Relaxed structures from a DFT study of Re on Ta's site at the coherent twin boundary on (112) in Ta (Im-3m)

They can include metastable forms and reference structures, such as a clean host or a free molecule. Learned potentials proposed many of the starting structures, and made any amorphous part.

A guest at one site (ReTa155), relaxed in r2SCAN with the slip held:
156
Lattice="0 -9.348 0 8.5867 4.674 0 0 0 35.1495" pbc="T T T"
Ta 0.501 -7.011 0.666
Ta 3.363 -7.011 0.661
Ta 0.5 -2.337 0.668
Ta 3.361 -2.337 0.664
Ta 6.226 -2.337 0.663
Ta 6.225 2.337 0.664
Ta 2.411 -4.673 2.018
Ta 5.274 -4.672 2.01
Ta 8.135 -4.672 2.016
Ta 2.411 -0.001 2.018
Ta 5.274 -0.002 2.01
Ta 8.135 -0.002 2.016
Ta 1.453 -7.011 3.364
Ta 1.455 -2.337 3.371
Ta 4.314 -2.337 3.366
Ta 7.18 -2.337 3.377
Ta 4.315 2.337 3.356
Ta 7.181 2.337 3.365
Ta 0.494 -4.675 4.725
Ta 3.357 -4.672 4.72
Ta 6.215 -4.671 4.711
Ta 0.494 0.001 4.725
Ta 3.357 -0.002 4.72
Ta 6.215 -0.003 4.711
Ta 2.397 -7.011 6.04
Ta 2.383 -2.337 6.091
Ta 5.252 -2.337 6.073
Ta 8.124 -2.337 6.105
Ta 5.243 2.337 6.059
Ta 8.117 2.337 6.077
Ta 1.409 -4.708 7.396
Ta 4.282 -4.686 7.378
Ta 7.144 -4.702 7.356
Ta 1.409 0.034 7.396
Ta 4.282 0.012 7.378
Ta 7.144 0.028 7.356
Re 0.55 -7.011 8.72
Ta 3.325 -7.011 8.751
Ta 0.578 -2.337 8.783
Ta 3.475 -2.337 8.78
Ta 6.403 -2.337 8.765
Ta 6.265 2.337 8.773
Ta 2.009 -4.673 10.123
Ta 4.877 -4.678 10.108
Ta 7.749 -4.674 10.089
Ta 2.009 -0.001 10.123
Ta 4.877 0.004 10.108
Ta 7.749 0 10.089
Ta 0.019 -7.011 11.449
Ta 2.869 -7.011 11.527
Ta 0.004 -2.337 11.513
Ta 2.875 -2.337 11.51
Ta 5.744 -2.337 11.5
Ta 5.724 2.337 11.529
Ta 0.955 -4.677 12.807
Ta 3.821 -4.671 12.818
Ta 6.689 -4.667 12.813
Ta 0.955 0.003 12.807
Ta 3.821 -0.003 12.818
Ta 6.689 -0.007 12.813
Ta 1.923 -7.011 14.166
Ta 1.932 -2.337 14.166
Ta 4.795 -2.337 14.173
Ta 7.658 -2.337 14.155
Ta 4.785 2.337 14.179
Ta 7.652 2.337 14.166
Ta 0.023 -4.676 15.516
Ta 2.886 -4.674 15.52
Ta 5.749 -4.673 15.522
Ta 0.023 0.002 15.516
Ta 2.886 0 15.52
Ta 5.749 -0.001 15.522
Ta 0.974 -7.011 16.866
Ta 3.84 -7.011 16.875
Ta 0.978 -2.337 16.865
Ta 3.838 -2.337 16.875
Ta 6.699 -2.337 16.873
Ta 6.703 2.337 16.868
Ta 1.926 -4.675 18.22
Ta 4.789 -4.673 18.224
Ta 7.651 -4.673 18.221
Ta 1.926 0.001 18.22
Ta 4.789 -0.001 18.224
Ta 7.651 -0.001 18.221
Ta 0.013 -7.011 19.57
Ta 2.876 -7.011 19.574
Ta 0.013 -2.337 19.57
Ta 2.873 -2.337 19.575
Ta 5.736 -2.337 19.574
Ta 5.739 2.337 19.573
Ta 0.967 -4.674 20.921
Ta 3.829 -4.674 20.925
Ta 6.691 -4.674 20.924
Ta 0.967 0 20.921
Ta 3.829 0 20.925
Ta 6.691 0 20.924
Ta 1.927 -7.011 22.273
Ta 1.925 -2.337 22.274
Ta 4.788 -2.337 22.275
Ta 7.651 -2.337 22.274
Ta 4.789 2.337 22.275
Ta 7.65 2.337 22.274
Ta 0.03 -4.674 23.629
Ta 2.892 -4.674 23.63
Ta 5.754 -4.674 23.631
Ta 0.03 0 23.629
Ta 2.892 0 23.63
Ta 5.754 0 23.631
Ta 0.981 -7.011 24.938
Ta 3.843 -7.011 24.939
Ta 0.981 -2.337 24.938
Ta 3.844 -2.337 24.938
Ta 6.706 -2.337 24.937
Ta 6.706 2.337 24.939
Ta 1.838 -4.674 26.342
Ta 4.701 -4.674 26.343
Ta 7.563 -4.674 26.343
Ta 1.838 0 26.342
Ta 4.701 0 26.343
Ta 7.563 0 26.343
Ta 0.41 -7.011 27.693
Ta 3.272 -7.011 27.692
Ta 0.411 -2.337 27.693
Ta 3.273 -2.337 27.692
Ta 6.135 -2.337 27.692
Ta 6.134 2.337 27.692
Ta 2.418 -4.674 29.096
Ta 5.28 -4.674 29.096
Ta 8.143 -4.674 29.096
Ta 2.418 0 29.096
Ta 5.28 0 29.096
Ta 8.143 0 29.096
Ta 1.467 -7.011 30.406
Ta 1.467 -2.337 30.405
Ta 4.33 -2.337 30.404
Ta 7.192 -2.337 30.404
Ta 4.329 2.337 30.404
Ta 7.191 2.337 30.404
Ta 0.502 -4.674 31.761
Ta 3.364 -4.674 31.76
Ta 6.227 -4.674 31.76
Ta 0.502 0 31.761
Ta 3.364 0 31.76
Ta 6.227 0 31.76
Ta 2.406 -7.011 33.112
Ta 2.405 -2.337 33.112
Ta 5.268 -2.337 33.111
Ta 8.131 -2.337 33.112
Ta 5.268 2.337 33.111
Ta 8.13 2.337 33.113
Ta 1.449 -4.673 34.463
Ta 4.312 -4.672 34.46
Ta 7.174 -4.673 34.463
Ta 1.449 -0.001 34.463
Ta 4.312 -0.002 34.46
Ta 7.174 -0.001 34.463

A guest at one site (ReTa155), relaxed in r2SCAN with the slip held:
156
Lattice="0 -9.348 0 8.5867 4.674 0 0 0 35.1495" pbc="T T T"
Ta 0.497 -7.014 0.665
Ta 3.36 -7.012 0.667
Ta 0.497 -2.334 0.665
Ta 3.36 -2.336 0.667
Ta 6.224 -2.339 0.661
Ta 6.224 2.339 0.661
Ta 2.412 -4.674 2.021
Ta 5.271 -4.674 2.02
Ta 8.133 -4.674 2.026
Ta 2.401 0 2.011
Ta 5.264 0 2.003
Ta 8.138 0 2.016
Ta 1.451 -7.014 3.369
Ta 1.451 -2.334 3.369
Ta 4.315 -2.335 3.369
Ta 7.173 -2.341 3.362
Ta 4.315 2.335 3.369
Ta 7.173 2.341 3.362
Ta 0.494 -4.674 4.71
Ta 3.351 -4.674 4.728
Ta 6.222 -4.674 4.721
Ta 3.358 0 4.681
Ta 6.203 0 4.703
Ta 0.516 0 4.773
Ta 8.093 -2.313 6.045
Ta 8.093 2.313 6.045
Ta 2.368 -7.059 6.085
Ta 2.368 -2.289 6.085
Ta 5.242 -2.332 6.071
Ta 5.242 2.332 6.071
Ta 1.443 -4.674 7.361
Ta 4.306 -4.674 7.367
Ta 7.229 -4.674 7.369
Re 1.425 0 7.371
Ta 4.225 0 7.378
Ta 7.152 0 7.36
Ta 0.591 -7.042 8.72
Ta 0.591 -2.306 8.72
Ta 3.454 -7.004 8.782
Ta 3.454 -2.344 8.782
Ta 6.318 -2.332 8.765
Ta 6.318 2.332 8.765
Ta 2.017 -4.674 10.104
Ta 4.884 -4.674 10.121
Ta 7.732 -4.674 10.114
Ta 2.032 0 10.056
Ta 4.901 0 10.111
Ta 7.761 0 10.098
Ta 0.012 -7.013 11.497
Ta 2.873 -7.017 11.513
Ta 0.012 -2.335 11.497
Ta 2.873 -2.331 11.513
Ta 5.737 -2.339 11.513
Ta 5.737 2.339 11.513
Ta 0.959 -4.674 12.81
Ta 3.822 -4.674 12.821
Ta 6.688 -4.674 12.819
Ta 0.967 0 12.803
Ta 3.826 0 12.811
Ta 6.689 0 12.821
Ta 1.927 -7.012 14.167
Ta 1.927 -2.336 14.167
Ta 4.79 -2.336 14.173
Ta 7.654 -2.337 14.169
Ta 4.79 2.336 14.173
Ta 7.654 2.337 14.169
Ta 0.021 -4.674 15.519
Ta 2.885 -4.674 15.523
Ta 5.748 -4.674 15.525
Ta 0.024 0 15.518
Ta 2.883 0 15.521
Ta 5.746 0 15.527
Ta 0.976 -7.011 16.869
Ta 3.838 -7.011 16.873
Ta 0.976 -2.337 16.869
Ta 3.838 -2.337 16.873
Ta 6.701 -2.337 16.874
Ta 6.701 2.337 16.874
Ta 1.925 -4.674 18.22
Ta 4.788 -4.674 18.223
Ta 7.649 -4.674 18.223
Ta 1.925 0 18.222
Ta 4.787 0 18.224
Ta 7.65 0 18.223
Ta 0.011 -7.011 19.574
Ta 2.873 -7.011 19.574
Ta 0.011 -2.337 19.574
Ta 2.873 -2.337 19.574
Ta 5.736 -2.337 19.575
Ta 5.736 2.337 19.575
Ta 0.965 -4.674 20.924
Ta 3.828 -4.674 20.925
Ta 6.69 -4.674 20.926
Ta 0.965 0 20.924
Ta 3.827 0 20.925
Ta 6.69 0 20.925
Ta 1.924 -7.011 22.275
Ta 1.924 -2.337 22.275
Ta 4.787 -2.337 22.276
Ta 7.649 -2.337 22.277
Ta 4.787 2.337 22.276
Ta 7.649 2.337 22.277
Ta 0.028 -4.674 23.631
Ta 2.89 -4.674 23.631
Ta 5.752 -4.674 23.632
Ta 0.028 0 23.632
Ta 2.89 0 23.631
Ta 5.752 0 23.631
Ta 0.98 -7.011 24.939
Ta 3.842 -7.011 24.939
Ta 0.98 -2.337 24.939
Ta 3.842 -2.337 24.939
Ta 6.704 -2.337 24.94
Ta 6.704 2.337 24.94
Ta 1.836 -4.674 26.344
Ta 4.698 -4.674 26.344
Ta 7.561 -4.674 26.345
Ta 1.836 0 26.344
Ta 4.698 0 26.344
Ta 7.561 0 26.344
Ta 0.408 -7.011 27.695
Ta 3.27 -7.011 27.693
Ta 0.408 -2.337 27.695
Ta 3.27 -2.337 27.693
Ta 6.133 -2.337 27.694
Ta 6.133 2.337 27.694
Ta 2.415 -4.674 29.097
Ta 5.278 -4.674 29.097
Ta 8.14 -4.674 29.097
Ta 2.415 0 29.098
Ta 5.278 0 29.097
Ta 8.139 0 29.097
Ta 1.465 -7.01 30.407
Ta 1.465 -2.338 30.407
Ta 4.327 -2.337 30.405
Ta 7.19 -2.337 30.406
Ta 4.327 2.337 30.405
Ta 7.19 2.337 30.406
Ta 0.5 -4.674 31.763
Ta 3.362 -4.674 31.762
Ta 6.224 -4.674 31.761
Ta 0.501 0 31.76
Ta 3.363 0 31.761
Ta 6.225 0 31.761
Ta 2.402 -7.011 33.113
Ta 2.402 -2.337 33.113
Ta 5.264 -2.338 33.11
Ta 8.126 -2.338 33.113
Ta 5.264 2.338 33.11
Ta 8.126 2.338 33.113
Ta 1.45 -4.674 34.467
Ta 4.309 -4.674 34.464
Ta 7.173 -4.674 34.463
Ta 1.447 0 34.463
Ta 4.311 0 34.457
Ta 7.174 0 34.465

A guest at one site (ReTa155), relaxed in r2SCAN with the slip held:
156
Lattice="0 -9.348 0 8.5867 4.674 0 0 0 35.1495" pbc="T T T"
Ta 0.5 -7.011 0.681
Ta 3.354 -7.011 0.663
Ta 0.498 -2.337 0.668
Ta 3.36 -2.337 0.67
Ta 6.222 -2.337 0.668
Ta 6.216 2.337 0.653
Ta 2.408 -4.677 2.026
Ta 5.271 -4.675 2.017
Ta 8.129 -4.67 2.011
Ta 2.408 0.003 2.026
Ta 5.271 0.001 2.017
Ta 8.129 -0.004 2.011
Ta 4.323 2.337 3.331
Ta 1.475 -7.011 3.43
Ta 1.452 -2.337 3.365
Ta 4.307 -2.337 3.376
Ta 7.182 -2.337 3.368
Ta 7.17 2.337 3.355
Ta 0.476 -4.65 4.695
Ta 3.336 -4.72 4.735
Ta 6.209 -4.673 4.709
Ta 0.476 -0.024 4.695
Ta 3.336 0.046 4.735
Ta 6.209 -0.001 4.709
Re 2.391 -7.011 6.046
Ta 2.391 -2.337 6.058
Ta 5.266 -2.337 6.057
Ta 8.18 -2.337 6.055
Ta 5.198 2.337 6.052
Ta 8.104 2.337 6.062
Ta 1.46 -4.717 7.332
Ta 1.46 0.043 7.332
Ta 4.318 -4.654 7.37
Ta 7.172 -4.675 7.361
Ta 4.318 -0.02 7.37
Ta 7.172 0.001 7.361
Ta 3.405 -7.011 8.691
Ta 0.582 -2.337 8.747
Ta 0.573 -7.011 8.787
Ta 3.44 -2.337 8.758
Ta 6.313 -2.337 8.762
Ta 6.287 2.337 8.75
Ta 2.014 -4.68 10.097
Ta 4.875 -4.676 10.102
Ta 7.74 -4.678 10.108
Ta 2.014 0.006 10.097
Ta 4.875 0.002 10.102
Ta 7.74 0.004 10.108
Ta 0.005 -7.011 11.52
Ta 2.869 -7.011 11.493
Ta 0.01 -2.337 11.503
Ta 2.871 -2.337 11.508
Ta 5.729 -2.337 11.514
Ta 5.737 2.337 11.508
Ta 0.963 -4.673 12.817
Ta 3.821 -4.676 12.814
Ta 6.684 -4.675 12.819
Ta 0.963 -0.001 12.817
Ta 3.821 0.002 12.814
Ta 6.684 0.001 12.819
Ta 1.929 -7.011 14.168
Ta 1.927 -2.337 14.171
Ta 4.787 -2.337 14.173
Ta 7.65 -2.337 14.175
Ta 4.789 2.337 14.169
Ta 7.651 2.337 14.172
Ta 0.022 -4.673 15.524
Ta 2.884 -4.675 15.521
Ta 5.746 -4.675 15.523
Ta 0.022 -0.001 15.524
Ta 2.884 0.001 15.521
Ta 5.746 0.001 15.523
Ta 0.977 -7.011 16.873
Ta 3.839 -7.011 16.872
Ta 0.978 -2.337 16.872
Ta 3.84 -2.337 16.872
Ta 6.702 -2.337 16.873
Ta 6.702 2.337 16.875
Ta 1.926 -4.674 18.224
Ta 4.789 -4.674 18.224
Ta 7.651 -4.674 18.225
Ta 1.926 0 18.224
Ta 4.789 0 18.224
Ta 7.651 0 18.225
Ta 0.013 -7.011 19.576
Ta 2.875 -7.011 19.576
Ta 0.014 -2.337 19.576
Ta 2.875 -2.337 19.575
Ta 5.737 -2.337 19.576
Ta 5.738 2.337 19.577
Ta 0.969 -4.674 20.927
Ta 3.831 -4.674 20.926
Ta 6.693 -4.674 20.927
Ta 0.969 0 20.927
Ta 3.831 0 20.926
Ta 6.693 0 20.927
Ta 1.928 -7.011 22.278
Ta 1.928 -2.337 22.277
Ta 4.79 -2.337 22.277
Ta 7.652 -2.337 22.277
Ta 4.79 2.337 22.277
Ta 7.652 2.337 22.277
Ta 0.031 -4.674 23.633
Ta 2.893 -4.674 23.633
Ta 5.755 -4.674 23.633
Ta 0.031 0 23.633
Ta 2.893 0 23.633
Ta 5.755 0 23.633
Ta 0.982 -7.011 24.941
Ta 3.845 -7.011 24.942
Ta 0.983 -2.337 24.942
Ta 3.845 -2.337 24.941
Ta 6.707 -2.337 24.941
Ta 6.707 2.337 24.941
Ta 1.838 -4.674 26.346
Ta 4.7 -4.674 26.345
Ta 7.562 -4.674 26.345
Ta 1.838 0 26.346
Ta 4.7 0 26.345
Ta 7.562 0 26.345
Ta 0.408 -7.011 27.694
Ta 3.27 -7.011 27.697
Ta 0.407 -2.337 27.696
Ta 3.269 -2.337 27.695
Ta 6.132 -2.337 27.695
Ta 6.132 2.337 27.695
Ta 2.414 -4.673 29.101
Ta 5.276 -4.674 29.098
Ta 8.139 -4.674 29.099
Ta 2.414 -0.001 29.101
Ta 5.276 0 29.098
Ta 8.139 0 29.099
Ta 1.463 -7.011 30.407
Ta 1.465 -2.337 30.41
Ta 4.326 -2.337 30.407
Ta 7.188 -2.337 30.407
Ta 4.326 2.337 30.408
Ta 7.189 2.337 30.407
Ta 0.498 -4.675 31.764
Ta 3.361 -4.673 31.765
Ta 6.223 -4.673 31.76
Ta 0.498 0.001 31.764
Ta 3.361 -0.001 31.765
Ta 6.223 -0.001 31.76
Ta 2.4 -7.011 33.115
Ta 2.403 -2.337 33.119
Ta 5.263 -2.337 33.114
Ta 8.126 -2.337 33.113
Ta 5.264 2.337 33.107
Ta 8.128 2.337 33.115
Ta 1.446 -4.677 34.468
Ta 4.309 -4.674 34.466
Ta 7.173 -4.672 34.459
Ta 1.446 0.003 34.468
Ta 4.309 0 34.466
Ta 7.173 -0.002 34.459

A guest at one site (ReTa155), relaxed in r2SCAN with the slip held:
156
Lattice="0 -9.348 0 8.5867 4.674 0 0 0 35.1495" pbc="T T T"
Ta 0.473 -6.986 0.646
Ta 0.473 -2.362 0.646
Ta 3.334 -7.063 0.691
Ta 3.334 -2.285 0.691
Ta 6.207 -2.338 0.663
Ta 6.207 2.338 0.663
Ta 2.406 -4.674 2.004
Ta 5.281 -4.674 2.003
Ta 8.199 -4.674 2.009
Re 2.404 0 2.001
Ta 5.202 0 2.002
Ta 8.121 0 2.005
Ta 1.476 -7.062 3.318
Ta 1.476 -2.286 3.318
Ta 7.191 -2.335 3.347
Ta 7.191 2.335 3.347
Ta 4.338 -2.362 3.361
Ta 4.338 2.362 3.361
Ta 3.343 0 4.629
Ta 0.504 -4.674 4.68
Ta 3.357 -4.674 4.693
Ta 6.229 -4.674 4.699
Ta 0.49 0 4.725
Ta 6.219 0 4.688
Ta 2.396 -7.016 6.037
Ta 2.396 -2.332 6.037
Ta 5.259 -2.333 6.047
Ta 8.119 -2.338 6.044
Ta 5.259 2.333 6.047
Ta 8.119 2.338 6.044
Ta 1.442 -4.674 7.348
Ta 4.301 0 7.343
Ta 4.301 -4.674 7.35
Ta 7.171 -4.674 7.363
Ta 1.447 0 7.353
Ta 7.167 0 7.351
Ta 0.585 -7.011 8.753
Ta 3.447 -7.013 8.755
Ta 0.585 -2.337 8.753
Ta 3.447 -2.335 8.755
Ta 6.307 -2.335 8.761
Ta 6.307 2.335 8.761
Ta 2.017 -4.674 10.105
Ta 4.878 -4.674 10.105
Ta 7.739 -4.674 10.111
Ta 2.015 0 10.104
Ta 4.879 0 10.109
Ta 7.74 0 10.105
Ta 0.009 -7.01 11.511
Ta 2.871 -7.011 11.51
Ta 0.009 -2.338 11.511
Ta 2.871 -2.336 11.51
Ta 5.733 -2.337 11.512
Ta 5.733 2.337 11.512
Ta 0.96 -4.674 12.819
Ta 3.822 -4.674 12.818
Ta 6.685 -4.674 12.82
Ta 0.961 0 12.819
Ta 3.823 0 12.819
Ta 6.686 0 12.819
Ta 1.926 -7.011 14.174
Ta 1.926 -2.337 14.174
Ta 4.788 -2.337 14.175
Ta 7.65 -2.337 14.175
Ta 4.788 2.337 14.175
Ta 7.65 2.337 14.175
Ta 0.022 -4.674 15.526
Ta 2.884 -4.674 15.526
Ta 5.747 -4.674 15.526
Ta 0.022 0 15.526
Ta 2.884 0 15.526
Ta 5.747 0 15.527
Ta 0.978 -7.011 16.877
Ta 3.839 -7.011 16.876
Ta 0.978 -2.337 16.877
Ta 3.839 -2.337 16.876
Ta 6.702 -2.337 16.877
Ta 6.702 2.337 16.877
Ta 1.927 -4.674 18.228
Ta 4.788 -4.674 18.228
Ta 7.651 -4.674 18.228
Ta 1.926 0 18.228
Ta 4.789 0 18.228
Ta 7.651 0 18.228
Ta 0.013 -7.011 19.58
Ta 2.875 -7.011 19.58
Ta 0.013 -2.337 19.58
Ta 2.875 -2.337 19.58
Ta 5.738 -2.337 19.58
Ta 5.738 2.337 19.58
Ta 0.969 -4.674 20.93
Ta 3.831 -4.674 20.931
Ta 6.693 -4.674 20.93
Ta 0.969 0 20.93
Ta 3.831 0 20.93
Ta 6.693 0 20.93
Ta 1.927 -7.011 22.282
Ta 1.927 -2.337 22.282
Ta 4.79 -2.337 22.282
Ta 7.652 -2.337 22.282
Ta 4.79 2.337 22.282
Ta 7.652 2.337 22.282
Ta 0.031 -4.674 23.638
Ta 2.893 -4.674 23.638
Ta 5.755 -4.674 23.637
Ta 0.031 0 23.637
Ta 2.893 0 23.638
Ta 5.755 0 23.636
Ta 0.982 -7.011 24.946
Ta 3.845 -7.011 24.946
Ta 0.982 -2.337 24.946
Ta 3.845 -2.337 24.946
Ta 6.707 -2.337 24.945
Ta 6.707 2.337 24.945
Ta 7.56 -4.674 26.35
Ta 4.699 0 26.349
Ta 1.837 -4.674 26.351
Ta 4.699 -4.674 26.35
Ta 1.837 0 26.351
Ta 7.561 0 26.35
Ta 0.405 -7.012 27.7
Ta 3.267 -7.01 27.701
Ta 0.405 -2.336 27.7
Ta 3.267 -2.338 27.701
Ta 6.13 -2.338 27.697
Ta 6.13 2.338 27.697
Ta 2.413 -4.674 29.108
Ta 5.274 -4.674 29.105
Ta 8.139 -4.674 29.105
Ta 2.412 0 29.105
Ta 5.275 0 29.098
Ta 8.137 0 29.105
Ta 1.461 -7.014 30.414
Ta 1.461 -2.334 30.414
Ta 4.324 -2.338 30.413
Ta 7.187 -2.338 30.407
Ta 4.324 2.338 30.413
Ta 7.187 2.338 30.407
Ta 0.497 -4.674 31.768
Ta 3.359 -4.674 31.772
Ta 6.22 -4.674 31.77
Ta 0.499 0 31.783
Ta 3.353 0 31.764
Ta 6.216 0 31.755
Ta 2.397 -7.014 33.126
Ta 2.397 -2.334 33.126
Ta 5.259 -2.335 33.118
Ta 8.118 -2.341 33.112
Ta 5.259 2.335 33.118
Ta 8.118 2.341 33.112
Ta 4.314 0 34.433
Ta 1.443 -4.674 34.466
Ta 4.298 -4.674 34.476
Ta 7.173 -4.674 34.469
Ta 1.464 0 34.529
Ta 7.159 0 34.457

A guest at one site (ReTa155), relaxed in r2SCAN with the slip held:
156
Lattice="0 -9.348 0 8.5867 4.674 0 0 0 35.1495" pbc="T T T"
Re 0.495 -7.011 0.655
Ta 3.292 -7.011 0.65
Ta 0.495 -2.337 0.655
Ta 3.37 -2.337 0.653
Ta 6.285 -2.337 0.659
Ta 6.207 2.337 0.656
Ta 5.283 -4.676 1.997
Ta 2.43 -4.648 2.01
Ta 8.156 -4.622 1.97
Ta 8.156 -0.052 1.97
Ta 2.43 -0.026 2.01
Ta 5.283 0.002 1.997
Ta 1.434 -7.011 3.281
Ta 1.452 -2.337 3.343
Ta 4.323 -2.337 3.349
Ta 4.311 2.337 3.34
Ta 7.185 2.337 3.331
Ta 7.169 -2.337 3.375
Ta 0.497 -4.677 4.683
Ta 3.36 -4.679 4.695
Ta 6.221 -4.673 4.691
Ta 0.497 0.003 4.683
Ta 3.36 0.005 4.695
Ta 6.221 -0.001 4.691
Ta 2.389 -7.011 6.033
Ta 2.39 -2.337 6.044
Ta 8.121 -2.337 6.047
Ta 5.253 2.337 6.045
Ta 8.115 2.337 6.04
Ta 5.258 -2.337 6.056
Ta 1.439 -4.675 7.351
Ta 4.3 -4.675 7.359
Ta 7.165 -4.674 7.352
Ta 1.439 0.001 7.351
Ta 4.3 0.001 7.359
Ta 7.165 0 7.352
Ta 0.584 -7.011 8.757
Ta 3.444 -7.011 8.758
Ta 0.583 -2.337 8.754
Ta 3.444 -2.337 8.757
Ta 6.308 -2.337 8.764
Ta 6.308 2.337 8.758
Ta 2.014 -4.675 10.107
Ta 4.876 -4.676 10.11
Ta 7.738 -4.674 10.107
Ta 2.014 0.001 10.107
Ta 4.876 0.002 10.11
Ta 7.738 0 10.107
Ta 0.008 -7.011 11.512
Ta 2.87 -7.011 11.512
Ta 0.008 -2.337 11.51
Ta 2.87 -2.337 11.512
Ta 5.733 -2.337 11.513
Ta 5.732 2.337 11.512
Ta 0.959 -4.674 12.82
Ta 3.821 -4.674 12.82
Ta 6.683 -4.674 12.82
Ta 0.959 0 12.82
Ta 3.821 0 12.82
Ta 6.683 0 12.82
Ta 1.925 -7.011 14.176
Ta 1.925 -2.337 14.176
Ta 4.787 -2.337 14.176
Ta 7.649 -2.337 14.176
Ta 4.787 2.337 14.176
Ta 7.65 2.337 14.176
Ta 0.021 -4.674 15.527
Ta 2.883 -4.674 15.527
Ta 5.746 -4.674 15.527
Ta 0.021 0 15.527
Ta 2.883 0 15.527
Ta 5.746 0 15.527
Ta 0.977 -7.011 16.878
Ta 3.839 -7.011 16.878
Ta 0.977 -2.337 16.878
Ta 3.839 -2.337 16.878
Ta 6.701 -2.337 16.877
Ta 6.701 2.337 16.877
Ta 1.927 -4.674 18.229
Ta 4.789 -4.674 18.229
Ta 7.651 -4.674 18.229
Ta 1.927 0 18.229
Ta 4.789 0 18.229
Ta 7.651 0 18.229
Ta 0.014 -7.011 19.581
Ta 2.876 -7.011 19.581
Ta 0.014 -2.337 19.581
Ta 2.876 -2.337 19.581
Ta 5.738 -2.337 19.581
Ta 5.738 2.337 19.581
Ta 0.969 -4.674 20.931
Ta 3.832 -4.674 20.931
Ta 6.694 -4.674 20.932
Ta 0.969 0 20.931
Ta 3.832 0 20.931
Ta 6.694 0 20.932
Ta 1.928 -7.011 22.283
Ta 1.928 -2.337 22.283
Ta 4.79 -2.337 22.283
Ta 7.653 -2.337 22.283
Ta 4.791 2.337 22.283
Ta 7.653 2.337 22.283
Ta 0.032 -4.674 23.639
Ta 2.894 -4.674 23.639
Ta 5.757 -4.674 23.638
Ta 0.032 0 23.639
Ta 2.894 0 23.639
Ta 5.757 0 23.638
Ta 0.983 -7.011 24.947
Ta 3.845 -7.011 24.946
Ta 0.983 -2.337 24.949
Ta 3.845 -2.337 24.947
Ta 6.707 -2.337 24.947
Ta 6.708 2.337 24.947
Ta 4.702 -4.672 26.349
Ta 4.702 -0.002 26.349
Ta 1.839 -4.674 26.352
Ta 7.563 -4.673 26.352
Ta 1.839 0 26.352
Ta 7.563 -0.001 26.352
Ta 0.407 -7.011 27.702
Ta 3.27 -7.011 27.695
Ta 0.408 -2.337 27.705
Ta 3.269 -2.337 27.701
Ta 6.133 -2.337 27.701
Ta 6.133 2.337 27.702
Ta 2.413 -4.674 29.107
Ta 5.278 -4.673 29.1
Ta 8.138 -4.673 29.108
Ta 2.413 0 29.107
Ta 5.278 -0.001 29.1
Ta 8.138 -0.001 29.108
Ta 1.456 -7.011 30.412
Ta 1.463 -2.337 30.418
Ta 4.325 -2.337 30.414
Ta 7.189 -2.337 30.426
Ta 4.319 2.337 30.402
Ta 7.188 2.337 30.415
Ta 0.494 -4.677 31.776
Ta 3.357 -4.675 31.768
Ta 6.217 -4.669 31.764
Ta 0.494 0.003 31.776
Ta 3.357 0.001 31.768
Ta 6.217 -0.005 31.764
Ta 2.409 -7.011 33.083
Ta 2.392 -2.337 33.128
Ta 5.267 -2.337 33.119
Ta 5.254 2.337 33.109
Ta 8.125 2.337 33.115
Ta 8.144 -2.337 33.178
Ta 7.148 -4.7 34.448
Ta 7.148 0.026 34.448
Ta 1.422 -4.726 34.488
Ta 4.295 -4.672 34.462
Ta 4.295 -0.002 34.462
Ta 1.422 0.052 34.488
